Relaxed structures from a DFT study of the aqueous equilibrium [ZrF(H2O)7]³⁺ + F⁻ ⇌ [ZrF2(H2O)6]²⁺ + H2O

They can include metastable forms and fragments. Learned potentials proposed many of the starting structures.

A dissolved species (2 F, 12 H, 6 O and 1 Zr atoms, charge +2, singlet), relaxed in B3LYP-D4 in a continuum of water:
21
pbc="F F F"
Zr -0.571 -0.021 -0.073
F -1.616 -0.802 -1.544
F -1.996 0.678 1.085
O 0.57 -1.972 -0.668
O -1.327 1.734 -1.35
O 1.18 0.568 -1.386
O 0.256 1.995 0.777
O 0.852 -0.497 1.627
O -1.496 -1.822 1.01
H 1.214 2.161 0.761
H 1.672 0.01 1.756
H 1.362 1.497 -1.607
H 0.496 -2.243 -1.599
H -0.914 2.601 -1.201
H -1.012 -2.665 0.991
H 2.037 0.115 -1.324
H -0.052 2.239 1.666
H 1.036 -1.413 1.895
H -1.384 1.605 -2.311
H -1.812 -1.694 1.92
H 1.505 -2.075 -0.424

A dissolved species (2 F, 10 H, 5 O and 1 Zr atoms, charge +2, singlet), relaxed in B3LYP-D4 in a continuum of water:
18
pbc="F F F"
Zr -0.28 -0.683 0.086
F -1.961 -1.686 0.052
F 0.703 -2.33 0.389
O -0.519 1.518 -0.346
O 1.234 0.059 1.634
O -0.841 -0.745 -2.061
O 1.605 -0.306 -1.194
O -1.398 -0.029 1.905
H -0.319 2.181 0.337
H -0.24 1.895 -1.198
H 1.158 0.967 1.976
H 2.173 -0.068 1.418
H -0.331 -0.294 -2.756
H -1.769 -0.8 -2.35
H 1.961 0.599 -1.204
H 2.364 -0.898 -1.06
H -2.367 -0.119 1.914
H -1.173 0.74 2.457

A dissolved species (2 F, 14 H, 7 O and 1 Zr atoms, charge +2, singlet), relaxed in B3LYP-D4 in a continuum of water:
24
pbc="F F F"
Zr -0.224 0.044 0.053
F 0.066 1.495 1.401
F -1.667 -1.227 -0.498
O 0.181 -0.293 -2.198
O 0.858 1.928 -0.991
O 2.071 -0.09 0.294
O -2.223 0.394 1.362
O -0.062 -1.133 2.002
O -1.706 1.432 -1.001
O 0.694 -2.205 -0.228
H 1.1 -0.316 -2.513
H -0.239 -1.098 -2.545
H 1.566 1.827 -1.649
H 1.197 2.546 -0.322
H 2.534 0.723 0.553
H 2.436 -0.799 0.851
H -2.076 0.794 2.235
H -2.75 -0.408 1.511
H 0.604 -1.84 2.025
H 0.036 -0.617 2.819
H -1.327 2.279 -1.29
H -2.48 1.634 -0.448
H -0.016 -2.775 -0.567
H 1.427 -2.298 -0.859

A dissolved species (2 F, 12 H, 6 O and 1 Zr atoms, charge +2, singlet), relaxed in B3LYP-D4 in a continuum of water:
21
pbc="F F F"
Zr 0.372 -0.444 -0.07
F 1.518 -0.855 -1.612
F 0.806 -1.915 1.158
O -1.275 0.494 -1.325
O 2.435 0.034 0.823
O -1.651 -1.003 0.961
O -0.618 -2.191 -1.179
O 1.139 1.627 -0.855
O -0.033 1.069 1.567
H -2.125 0.043 -1.463
H -1.464 1.446 -1.266
H 2.6 -0.197 1.753
H 2.775 0.934 0.687
H -2.393 -0.376 0.942
H -1.594 -1.336 1.872
H -1.533 -2.411 -0.939
H -0.563 -2.211 -2.149
H 1.311 1.676 -1.81
H 0.654 2.437 -0.622
H 0.572 1.806 1.752
H -0.932 1.374 1.775

A dissolved species with 12 outer waters (2 F, 36 H, 18 O and 1 Zr atoms, charge +2, singlet), relaxed in B3LYP-D4 in a continuum of water:
57
pbc="F F F"
Zr -1.332 -0.441 0.227
F -2.825 -1.314 -0.743
F -2.52 0.124 1.716
O -0.408 -2.268 -0.87
O -2.536 1.229 -0.819
O -0.033 0.336 -1.447
O -0.518 1.62 1.038
O 0.648 -0.826 1.267
O -1.626 -2.27 1.571
H 0.325 1.935 0.673
H 1.49 -0.377 0.967
H 0.169 1.317 -1.57
H -0.851 -2.439 -1.748
H -2.27 2.179 -0.753
H -0.907 -2.933 1.5
H 0.796 -0.174 -1.64
H -0.372 1.542 2.008
H 0.874 -1.773 1.471
H -2.646 1.041 -1.772
H -1.653 -2.037 2.545
H 0.546 -2.172 -1.075
O -1.597 -2.603 -3.274
H -0.992 -2.915 -3.964
H -1.788 -1.665 -3.504
O 0.603 -3.556 4.639
H 1.342 -3.246 5.187
H 0.35 -4.412 5.021
O -1.471 -1.69 4.183
H -0.775 -2.333 4.443
H -1.006 -0.828 4.149
O 0.883 -3.408 1.908
H 1.503 -4.041 1.519
H 0.897 -3.552 2.884
O 0.051 0.642 3.583
H 0.486 0.037 2.945
H 0.758 0.966 4.162
O 0.481 2.873 -1.805
H -0.319 3.35 -1.489
H 0.563 3.058 -2.773
O 2.927 0.263 0.453
H 2.852 1.239 0.263
H 3.685 0.155 1.046
O 2.637 2.863 -0.144
H 1.867 2.958 -0.758
H 2.437 3.435 0.612
O 2.101 -1.282 -1.623
H 2.657 -1.389 -2.409
H 2.637 -0.799 -0.951
O -1.863 3.883 -0.763
H -2.447 4.456 -1.284
H -1.813 4.295 0.115
O -1.97 0.165 -3.472
H -1.816 0.669 -4.285
H -1.147 0.256 -2.946
O 0.66 3.259 -4.504
H 1.129 4.064 -4.776
H 1.146 2.538 -4.935

A dissolved species with 12 outer waters (2 F, 36 H, 18 O and 1 Zr atoms, charge +2, singlet), relaxed in B3LYP-D4 in a continuum of water:
57
pbc="F F F"
Zr -0.839 0.391 0.211
F -1.99 0.008 -1.399
F -2.235 1.084 1.489
O 0.023 -1.508 -0.624
O -1.401 2.373 -0.775
O 0.973 0.912 -0.978
O 0.249 2.115 1.318
O 0.334 -0.485 1.895
O -2.126 -1.386 0.942
H 1.189 1.914 1.52
H 1.231 -0.094 2.046
H 1.322 1.849 -1.043
H -0.151 -1.884 -1.524
H -0.966 3.253 -0.6
H -1.827 -2.329 0.86
H 1.765 0.324 -0.874
H -0.179 2.397 2.166
H 0.384 -1.455 2.12
H -1.618 2.332 -1.718
H -2.527 -1.284 1.818
H 0.811 -1.974 -0.263
O -1.323 2.759 3.426
H -1.923 2.136 2.97
H -1.114 2.336 4.273
O -1.349 -3.996 0.838
H -2.023 -4.67 1.011
H -0.789 -4.342 0.097
O 0.4 -4.713 -1.151
H 0.472 -5.62 -1.484
H 0.106 -4.159 -1.913
O 0.577 -3.067 2.493
H 0.593 -3.352 3.418
H -0.178 -3.534 2.056
O 2.658 0.876 1.843
H 3.055 0.402 1.074
H 3.345 0.942 2.523
O -0.246 4.752 -0.383
H -0.613 5.49 -0.934
H -0.265 5.062 0.536
O 1.955 3.368 -1.245
H 1.242 3.962 -0.908
H 2.703 3.501 -0.642
O -1.252 6.68 -2.01
H -2.144 6.969 -1.761
H -0.727 7.496 -2.025
O -3.062 -2.105 -2.698
H -3.552 -1.802 -3.477
H -2.792 -1.286 -2.227
O -0.472 -2.822 -2.921
H -1.444 -2.638 -3.003
H -0.066 -2.548 -3.757
O 2.168 -3.049 0.223
H 1.815 -3.15 1.133
H 1.734 -3.765 -0.294
O 3.182 -0.57 -0.42
H 2.941 -1.511 -0.251
H 3.963 -0.582 -0.993
